Relaxed structures: P-3m1 TiS2(0001) on I4/mcm TlInSe2(110)

4 cells of TiS2(0001) on 1 of TlInSe2(110), with [2-1-10] along [1-1-1]; the film is strained by +0.6% and −3.5% in the plane and +1.7% along its normal. The learned potential PET-MAD placed the film on the substrate, for up to three pairs of terminations. DFT then relaxed up to 6 Å on each side of the interface, with the rest of the substrate held and the rest of the film rigid, and the same atoms of each slab alone.

The interface (8 In, 32 S, 16 Se, 16 Ti and 8 Tl atoms), relaxed in r2SCAN+rVV10:
80
Lattice="6.6595 0 0 -3.1199 5.8835 0 0 0 60.48" pbc="T T F"
Tl 2.641 4.356 7.622
Se 4.222 1.463 8.134
In 3.251 0.064 10.103
In -1.492 2.87 10.108
Se 1.039 3.466 10.146
Se -2.399 5.348 10.13
Se 4.211 1.464 12.104
Tl 0.885 1.471 12.999
Tl 2.655 4.413 12.999
Se -0.675 4.413 13.871
In 3.33 0 15.853
Se 5.913 0.449 15.853
Se 2.517 2.492 15.853
In -1.56 2.942 15.853
Se -0.675 4.413 17.834
Tl 0.885 1.471 18.706
Tl 2.655 4.413 18.706
Se 4.215 1.471 19.578
In 3.33 0 21.559
In -1.56 2.942 21.559
Se 1.023 3.391 21.559
Se -2.373 5.434 21.559
Se 4.215 1.471 23.541
Tl 0.885 1.471 24.412
Tl 2.655 4.413 24.412
Se -0.675 4.418 25.264
Se 5.931 0.521 27.237
Se 2.498 2.436 27.241
In 5.04 3.008 27.282
In 0.268 5.834 27.278
Se -0.671 4.422 29.242
Tl 0.872 1.488 29.816
S -0.868 2.514 32.516
S 2.467 2.521 32.512
S -2.425 5.455 32.523
S 0.905 5.465 32.514
Ti 0.826 3.498 33.945
Ti 2.384 0.553 33.956
Ti 5.703 0.563 33.963
Ti 4.156 3.513 33.957
S 0.743 1.557 35.37
S 4.07 1.552 35.377
S -0.819 4.494 35.373
S 2.51 4.489 35.374
S -0.915 2.55 38.307
S 2.415 2.55 38.307
S -2.475 5.492 38.307
S 0.855 5.492 38.307
Ti 2.335 0.596 39.734
Ti 5.664 0.596 39.734
Ti 0.775 3.537 39.734
Ti 4.105 3.537 39.734
S 0.694 1.583 41.162
S 4.024 1.583 41.162
S -0.866 4.525 41.162
S 2.464 4.525 41.162
S -0.915 2.55 44.126
S 2.415 2.55 44.126
S -2.475 5.492 44.126
S 0.855 5.492 44.126
Ti 2.335 0.596 45.553
Ti 5.664 0.596 45.553
Ti 0.775 3.537 45.553
Ti 4.105 3.537 45.553
S 0.694 1.583 46.981
S 4.024 1.583 46.981
S -0.866 4.525 46.981
S 2.464 4.525 46.981
S -0.965 2.575 49.918
S 2.365 2.575 49.918
S -2.525 5.517 49.918
S 0.805 5.517 49.918
Ti 2.28 0.614 51.341
Ti 5.61 0.614 51.341
Ti 0.72 3.555 51.341
Ti 4.05 3.555 51.341
S 0.639 1.609 52.773
S 3.969 1.609 52.773
S -0.92 4.551 52.773
S 2.409 4.551 52.773

The strained slab of P-3m1 TiS2(0001) alone (32 S and 16 Ti atoms), relaxed in r2SCAN+rVV10:
48
Lattice="6.6595 0 0 -3.1199 5.8835 0 0 0 33.6" pbc="T T F"
S -0.859 2.522 6.67
S 2.471 2.522 6.67
S -2.419 5.463 6.67
S 0.911 5.463 6.67
Ti 2.389 0.569 8.102
Ti 5.719 0.569 8.102
Ti 0.83 3.51 8.102
Ti 4.159 3.51 8.102
S 0.746 1.557 9.524
S 4.075 1.557 9.524
S -0.814 4.499 9.524
S 2.515 4.499 9.524
S -0.912 2.56 12.463
S 2.417 2.56 12.463
S -2.472 5.502 12.463
S 0.857 5.502 12.463
Ti 2.337 0.605 13.89
Ti 5.667 0.605 13.89
Ti 0.777 3.547 13.89
Ti 4.107 3.547 13.89
S 0.696 1.592 15.318
S 4.026 1.592 15.318
S -0.864 4.534 15.318
S 2.466 4.534 15.318
S -0.912 2.56 18.282
S 2.417 2.56 18.282
S -2.472 5.502 18.282
S 0.857 5.502 18.282
Ti 2.337 0.605 19.709
Ti 5.667 0.605 19.709
Ti 0.777 3.547 19.709
Ti 4.107 3.547 19.709
S 0.696 1.592 21.137
S 4.026 1.592 21.137
S -0.864 4.534 21.137
S 2.466 4.534 21.137
S -0.963 2.584 24.074
S 2.367 2.584 24.074
S -2.522 5.526 24.074
S 0.807 5.526 24.074
Ti 2.282 0.623 25.497
Ti 5.612 0.623 25.497
Ti 0.722 3.565 25.497
Ti 4.052 3.565 25.497
S 0.642 1.619 26.93
S 3.972 1.619 26.93
S -0.918 4.56 26.93
S 2.412 4.56 26.93
